Relaxed point defects in Sr2Hf3O8 (C2/m)

Each is one defect in a periodic cell, named by the atoms that it adds and removes. Nearby atoms may have rearranged, and its site needn't be the most stable one. Unless it was free, the lattice is the bulk crystal's, which may come from another functional.

One interstitial Ca atom (CaHf15O40Sr10, charge +2), loosely relaxed in r2SCAN:
66
Lattice="-7.8533 -3.2577 5.1049 2.0821 -3.2577 10.1967 -5.9296 9.7732 0.0043" pbc="T T T"
O -1.371 1.506 0.541
O -5.586 3.236 2.05
O -5.596 6.522 2.315
Hf -6.886 4.974 2.542
Hf -6.895 8.056 2.563
O -2.234 3.257 2.824
O -8.184 6.509 2.79
O -2.264 0.022 3.051
Sr -4.21 3.268 4.283
Sr -10.14 6.501 4.29
O -0.477 -1.412 4.535
O -6.409 4.635 4.535
O -6.487 -1.753 4.566
O -6.48 1.752 4.561
Ca -7.852 0 5.104
Hf -1.849 -0.009 5.13
Hf -7.848 3.3 5.097
O -9.218 1.753 5.64
O -3.288 -1.423 5.651
O -3.286 1.428 5.661
O -9.285 4.631 5.654
O -3.323 5.102 5.664
Sr -11.494 3.27 5.92
Sr -5.55 6.497 5.913
Sr -5.232 0 5.973
O -7.523 -3.254 7.17
O -1.579 -0.002 7.183
O -7.516 3.254 7.173
O -7.517 -0.003 7.34
O -7.511 6.494 7.442
Hf -2.885 -1.763 7.647
Hf -2.887 4.83 7.648
Hf -8.836 -1.582 7.721
Hf -8.828 1.572 7.713
Hf -2.886 1.76 7.652
Hf -8.811 4.943 7.654
O -4.191 -3.277 7.815
O -4.187 3.28 7.86
O -4.19 0.001 8.115
O -10.128 3.229 8.129
O -4.184 6.519 8.13
Sr -6.133 -3.268 9.34
Sr -0.538 0 9.325
Sr -6.148 3.274 9.388
O -2.483 -1.43 9.638
O -2.481 1.423 9.648
O -8.374 4.67 9.638
O -8.315 -1.845 9.663
O -8.342 1.851 9.66
Hf -3.919 0.009 10.168
Hf -9.775 3.257 10.204
Hf -3.849 6.473 10.205
O -5.307 -1.414 10.742
O -11.21 4.663 10.747
O -5.292 1.411 10.763
O -5.29 5.137 10.767
Sr -1.558 -3.268 11.015
Sr -7.491 0.01 11.064
O -9.422 3.286 12.279
O -3.535 -3.259 12.475
O -9.433 0.018 12.587
Hf -4.794 -4.834 12.69
Hf -4.786 -1.676 12.684
O -6.104 -3.256 13.064
O -6.099 -0.004 13.233
O -10.267 1.883 14.754

One interstitial Ca atom (CaHf15O40Sr10), loosely relaxed in r2SCAN:
66
Lattice="-7.8533 -3.2577 5.1049 2.0821 -3.2577 10.1967 -5.9296 9.7732 0.0043" pbc="T T T"
O -1.484 1.423 0.579
O -5.508 3.189 2.11
O -5.49 6.518 2.23
Ca -3.928 4.862 2.443
Hf -6.819 8.055 2.514
Hf -1.032 1.717 2.586
Hf -6.949 4.967 2.554
O -8.191 6.574 2.75
O -2.357 3.264 2.861
O -2.277 -0.036 3.063
Sr -10.126 6.633 4.193
O -6.474 -1.809 4.511
O -0.453 -1.416 4.52
O -6.404 4.645 4.532
O -6.451 1.789 4.594
Sr -4.331 3.039 4.64
Hf -1.887 -0.048 5.107
Hf -7.856 3.258 5.101
Sr -11.368 3.511 5.529
O -9.255 4.733 5.612
O -3.367 5.096 5.571
O -3.314 -1.431 5.69
O -9.313 1.87 5.672
O -3.33 1.313 5.773
Sr -5.585 6.523 5.914
Sr -5.577 -0.099 6.003
O -7.507 -3.207 7.14
O -1.543 0.001 7.214
O -7.498 3.273 7.158
O -7.519 -0.051 7.447
O -7.504 6.509 7.446
Hf -2.925 4.846 7.591
Hf -8.834 4.979 7.628
Hf -2.854 -1.724 7.678
Hf -8.753 1.553 7.653
Hf -2.855 1.675 7.722
O -4.19 3.241 7.786
O -4.188 -3.226 7.876
O -10.205 3.285 8.086
O -4.239 6.519 8.088
O -4.176 0.002 8.182
Sr -6.155 -3.237 9.355
Sr -0.186 -0.009 9.372
Sr -6.146 3.252 9.379
O -8.366 1.866 9.641
O -8.358 4.666 9.609
O -8.381 -1.84 9.672
O -2.41 -1.421 9.665
O -2.409 1.411 9.762
Hf 2.038 -3.194 10.188
Hf -3.864 -0.057 10.23
Hf -9.784 3.297 10.168
O -11.226 4.671 10.732
O -5.245 5.107 10.731
O -5.286 -1.418 10.792
O -5.267 1.382 10.765
Sr -1.55 -3.286 11.045
Sr -7.49 0.006 11.044
O -9.453 3.258 12.219
O -3.514 -3.293 12.519
Hf -4.844 -4.796 12.715
O -9.437 0.019 12.658
Hf -4.8 -1.724 12.776
O -6.13 -3.26 12.949
O -6.135 -0.021 13.249
O -10.289 1.98 14.637

One interstitial Ca atom (CaHf15O40Sr10, charge +1, atomic moments summing to 0.6 μB), loosely relaxed in r2SCAN:
66
Lattice="-7.8533 -3.2577 5.1049 2.0821 -3.2577 10.1967 -5.9296 9.7732 0.0043" pbc="T T T"
O -1.523 1.547 0.589
Ca -3.466 3.256 1.181
O -5.533 3.282 2.014
O -5.602 6.525 2.34
Hf -6.901 8.077 2.547
Hf -6.903 4.98 2.572
O -8.19 6.521 2.784
O -2.281 -0.02 3.042
O -2.256 3.262 2.966
Sr -10.154 6.532 4.293
O -6.486 -1.793 4.52
O -0.499 -1.415 4.535
O -6.466 1.8 4.51
Sr -4.298 3.246 4.511
O -6.489 4.624 4.554
Hf -1.943 -0.031 5.091
Hf -7.924 3.196 5.053
O -9.308 4.626 5.64
O -3.348 -1.43 5.691
O -3.335 1.395 5.701
O -9.369 1.715 5.667
O -3.346 5.112 5.686
Sr -5.568 -0.02 5.919
Sr -11.519 3.36 5.916
Sr -5.556 6.512 5.895
O -7.519 3.209 7.124
O -7.525 -3.21 7.156
O -1.576 -0.008 7.169
O -7.512 6.514 7.445
O -7.502 -0.013 7.473
Hf -8.82 4.945 7.633
Hf -2.877 -1.728 7.668
Hf -8.774 -1.575 7.719
Hf -8.758 1.564 7.685
Hf -2.86 1.721 7.662
Hf -2.898 4.834 7.672
O -4.173 -3.269 7.885
O -4.179 3.257 7.852
O -4.235 0.013 8.078
O -10.125 3.256 8.117
O -4.218 6.559 8.112
Sr 0.04 -0.007 8.962
Sr -6.154 -3.29 9.41
Sr -6.15 3.29 9.368
O -8.34 4.635 9.605
O -8.36 -1.872 9.689
O -2.45 -1.346 9.682
O -2.444 1.377 9.687
O -8.329 1.848 9.652
Hf -4.06 0.036 10.069
Hf 2.03 -3.185 10.179
Hf -9.776 3.239 10.169
O -5.301 -1.392 10.727
O -11.166 4.639 10.724
O -5.28 5.145 10.75
O -5.332 1.437 10.768
Sr -1.53 -3.336 10.975
Sr -7.514 0.003 11.049
O -9.41 3.25 12.265
O -3.421 -3.29 12.516
O -9.434 0.016 12.605
Hf -4.728 -4.827 12.694
O -6.018 -3.257 12.711
Hf -4.702 -1.717 12.695
O -6.111 -0.039 13.194
O -10.334 1.925 14.757
